Relaxed crystal structures

ZnCoMn2O4 (I-42m), relaxed in r2SCAN+U:
{"group": "I-42m", "cell": {"a": 4.616, "c": 9.407}, "sites": [["Zn", "2a", 0, 0, 0], ["Co", "2b", 0, 0, 0.5], ["Mn", "4d", 0, 0.5, 0.25], ["O", "8i", 0.2485, 0.2485, 0.1196]]}

Li4Mn8Fe3GaO16 (P-4m2), relaxed in r2SCAN+U:
{"group": "P-4m2", "cell": {"a": 6.565, "c": 9.046}, "sites": [["Ga", "1a", 0, 0, 0], ["Fe", "1b", 0.5, 0.5, 0], ["Li", "2g", 0, 0.5, 0.0004], ["Li", "1d", 0, 0, 0.5], ["Li", "1c", 0.5, 0.5, 0.5], ["Fe", "2g", 0, 0.5, 0.5], ["Mn", "8l", 0.2497, 0.2512, 0.2504], ["O", "4j", 0.2346, 0, 0.1152], ["O", "4k", 0.2614, 0.5, 0.1182], ["O", "4j", 0.2612, 0, 0.618], ["O", "4k", 0.2382, 0.5, 0.6183]]}

NaMn2FeO4 (Pmn21), relaxed in r2SCAN+U:
{"group": "Pmn2_1", "cell": {"a": 6.927, "b": 5.728, "c": 5.384}, "sites": [["Mn", "4b", 0.247, 0.3269, 0], ["Fe", "2a", 0, 0.8183, 0.0043], ["Na", "2a", 0, 0.1682, 0.4922], ["O", "2a", 0, 0.7905, 0.3546], ["O", "2a", 0, 0.1415, 0.9264], ["O", "4b", 0.2817, 0.339, 0.3759]]}

Li4Mn9Fe2GeO16 (P-4m2), relaxed in r2SCAN+U:
{"group": "P-4m2", "cell": {"a": 6.606, "c": 9.031}, "sites": [["Ge", "1a", 0, 0, 0], ["Mn", "1b", 0.5, 0.5, 0], ["Li", "2g", 0, 0.5, 0.0096], ["Li", "1d", 0, 0, 0.5], ["Li", "1c", 0.5, 0.5, 0.5], ["Fe", "2g", 0, 0.5, 0.5006], ["Mn", "8l", 0.2483, 0.2562, 0.2524], ["O", "4j", 0.22, 0, 0.1122], ["O", "4k", 0.2442, 0.5, 0.1228], ["O", "4j", 0.2601, 0, 0.6147], ["O", "4k", 0.2366, 0.5, 0.6199]]}

Li4Mn8Fe3AlO16 (P-4m2), relaxed in r2SCAN+U:
{"group": "P-4m2", "cell": {"a": 6.552, "c": 9.01}, "sites": [["Al", "1a", 0, 0, 0], ["Fe", "1b", 0.5, 0.5, 0], ["Li", "2g", 0, 0.5, 0.0003], ["Li", "1d", 0, 0, 0.5], ["Li", "1c", 0.5, 0.5, 0.5], ["Fe", "2g", 0, 0.5, 0.5006], ["Mn", "8l", 0.2485, 0.2494, 0.2485], ["O", "4j", 0.2248, 0, 0.1109], ["O", "4k", 0.2604, 0.5, 0.1175], ["O", "4j", 0.2611, 0, 0.6179], ["O", "4k", 0.2379, 0.5, 0.6203]]}

Li4Mn8Fe3AlO16 (P-4m2), relaxed in HSE06:
{"group": "P-4m2", "cell": {"a": 6.499, "c": 9.099}, "sites": [["Al", "1a", 0, 0, 0], ["Fe", "1b", 0.5, 0.5, 0], ["Li", "2g", 0, 0.5, 0.0009], ["Li", "1d", 0, 0, 0.5], ["Li", "1c", 0.5, 0.5, 0.5], ["Fe", "2g", 0, 0.5, 0.5004], ["Mn", "8l", 0.2486, 0.2484, 0.2482], ["O", "4j", 0.2249, 0, 0.1113], ["O", "4k", 0.2615, 0.5, 0.1178], ["O", "4j", 0.2621, 0, 0.6181], ["O", "4k", 0.2368, 0.5, 0.6204]]}

Li4Mn8Fe3AlO16 (Pm), relaxed in r2SCAN+U:
{"group": "Pm", "cell": {"a": 7.672, "b": 6.581, "c": 7.685, "beta": 94.14}, "sites": [["Mn", "2c", 0.165, 0.246, 0.835], ["Mn", "2c", 0.663, 0.2477, 0.3353], ["Mn", "2c", 0.5872, 0.2503, 0.9071], ["Mn", "2c", 0.091, 0.2498, 0.4107], ["Al", "1a", 0.4184, 0, 0.5818], ["Fe", "1a", 0.9167, 0, 0.0813], ["Fe", "1b", 0.3356, 0.5, 0.1642], ["Fe", "1b", 0.8368, 0.5, 0.6631], ["Li", "1a", 0.3346, 0, 0.1682], ["Li", "1a", 0.8295, 0, 0.662], ["Li", "1b", 0.4198, 0.5, 0.5794], ["Li", "1b", 0.9172, 0.5, 0.079], ["O", "1a", 0.5909, 0, 0.7485], ["O", "1a", 0.1006, 0, 0.2582], ["O", "1b", 0.5131, 0.5, 0.3477], ["O", "1b", 0.0161, 0.5, 0.8453], ["O", "1a", 0.5069, 0, 0.3755], ["O", "1a", 0.0102, 0, 0.8615], ["O", "1b", 0.6178, 0.5, 0.7586], ["O", "1b", 0.117, 0.5, 0.2611], ["O", "2c", 0.3605, 0.2601, 0.0301], ["O", "2c", 0.8616, 0.2607, 0.5281], ["O", "2c", 0.7802, 0.2382, 0.1053], ["O", "2c", 0.2914, 0.2243, 0.6062]]}

Li2Mn4FeAlO8 (Cc), relaxed in r2SCAN+U:
{"group": "Cc", "cell": {"a": 10.411, "b": 11.24, "c": 8.369, "beta": 128.53}, "sites": [["Mn", "4a", 0.129, 0.1655, 0.2483], ["Mn", "4a", 0.8744, 0.1655, 0.7515], ["Mn", "4a", 0.625, 0.1628, 0.25], ["Mn", "4a", 0.3795, 0.1632, 0.7489], ["Al", "4a", 0, 0.4181, -0.0005], ["Fe", "4a", 0.5018, 0.417, -0.0005], ["Li", "4a", 0.2487, 0.4204, 0.4984], ["Li", "4a", 0.7549, 0.4193, 0.5006], ["O", "4a", 0.3207, 0.4175, 0.0007], ["O", "4a", 0.5625, 0.5741, -0.002], ["O", "4a", 0.6768, 0.336, 0.2377], ["O", "4a", 0.4361, 0.3371, 0.7578], ["O", "4a", 0.8288, 0.4188, -0.0024], ["O", "4a", 0.0588, 0.5655, 0.0005], ["O", "4a", 0.1637, 0.3431, 0.2252], ["O", "4a", 0.9398, 0.342, 0.7756]]}
